Relaxed crystal structures

PrZn3As3 (P63/mmc), relaxed in r2SCAN:
{"group": "P6_3/mmc", "cell": {"a": 4.167, "c": 20.666}, "sites": [["Pr", "2a", 0, 0, 0], ["Zn", "4f", "1/3", "2/3", 0.1296], ["Zn", "2d", "1/3", "2/3", 0.75], ["As", "4f", "1/3", "2/3", 0.5884], ["As", "2c", "1/3", "2/3", 0.25]]}

Li3PrAs2 (P-3m1), relaxed in r2SCAN:
{"group": "P-3m1", "cell": {"a": 4.318, "c": 6.992}, "sites": [["Pr", "1a", 0, 0, 0], ["As", "2d", "1/3", "2/3", 0.2593], ["Li", "2d", "1/3", "2/3", 0.6422], ["Li", "1b", 0, 0, 0.5]]}

Rb2NaPrAs2 (P-4m2), relaxed in r2SCAN:
{"group": "P-4m2", "cell": {"a": 5.031, "c": 8.11}, "sites": [["Pr", "1a", 0, 0, 0], ["Na", "1b", 0.5, 0.5, 0], ["As", "2g", 0, 0.5, 0.1931], ["Rb", "2g", 0, 0.5, 0.631]]}

K2NaPrAs2 (P-4m2), relaxed in r2SCAN:
{"group": "P-4m2", "cell": {"a": 4.967, "c": 7.871}, "sites": [["Pr", "1a", 0, 0, 0], ["Na", "1b", 0.5, 0.5, 0], ["As", "2g", 0, 0.5, 0.2026], ["K", "2g", 0, 0.5, 0.6281]]}

PrCd3As3 (P63/mmc), relaxed in r2SCAN:
{"group": "P6_3/mmc", "cell": {"a": 4.421, "c": 21.652}, "sites": [["Pr", "2a", 0, 0, 0], ["Cd", "4f", "1/3", "2/3", 0.1267], ["Cd", "2d", "1/3", "2/3", 0.75], ["As", "4f", "1/3", "2/3", 0.5786], ["As", "2c", "1/3", "2/3", 0.25]]}
